Computed properties of Fr4K2IBr5 (Cm)

This crystal was derived from Fr2KI3 (P-3m1; itself a constructed crystal) by replacing 83.3% of the I by Br in an ordered pattern.

Method
Structure relaxed by r2SCAN in our DFT code. Also run on that structure: the hybrid HSE06 (VASP). Relaxed separately: PBEsol (our DFT code).

Computing times, on virtual CPUs of a shared AMD EPYC server
Method | k-points | One run
r2SCAN (our DFT code) | 5×5×5 | 3.5 min on 2 CPUs
PBEsol (our DFT code) | 5×5×5 | 2.8 min on 2 CPUs
r2SCAN+D3(BJ) (our DFT code) | 5×5×5 | 3.2 min on 2 CPUs
HSE06 (VASP) | 3×3×3 | not given
HSEsol (VASP) | 3×3×3 | not given
One run is the wall time to compute the 12-atom cell from scratch, at fixed geometry with those k-points, plus any analysis of its bands, orbitals and charges, which differs between methods.

Spin-orbit coupling is left out of the properties listed below, though the crystal holds I. The formation energy's elemental references include the Br2 molecule and the I2 molecule.

Structure
The crystal is monoclinic (Cm). Its primitive cell in POSCAR format:
Fr4K2IBr5
1.0
-5.0934 0 0
0 8.8331 0.0012
2.5467 -4.4183 -12.7541
K Br I Fr
2 5 1 4
Direct
0.005 0.9933 0.0101
0.502 0.5127 0.0039
0.7511 0.7488 0.5022
0.2451 0.2474 0.4903
0.573 0.9038 0.1461
0.0696 0.4065 0.1392
0.931 0.5977 0.8621
0.4308 0.0976 0.8617
0.8344 0.1785 0.6689
0.3384 0.6606 0.6767
0.1617 0.8227 0.3234
0.6578 0.3304 0.3155

Stability
At 0 K, r2SCAN finds a vibration that is very soft or unstable.

Properties
Property | r2SCAN | HSE06 | PBEsol
Band gap (eV) | 4.12 | 4.58 | 3.58
Formation energy (eV/atom) | −1.998 | n/a | −1.777
Volume per atom (Å³) | 47.82 | n/a | 45.67
Bulk modulus (GPa) | n/a | n/a | 12
Harmonic-mean electron mass (m_e) | 0.357 | n/a | 0.329
Mean electronic permittivity | 2.57 | n/a | 2.80

In r2SCAN the gap is direct in this ordered cell; the valence edge is mainly I p.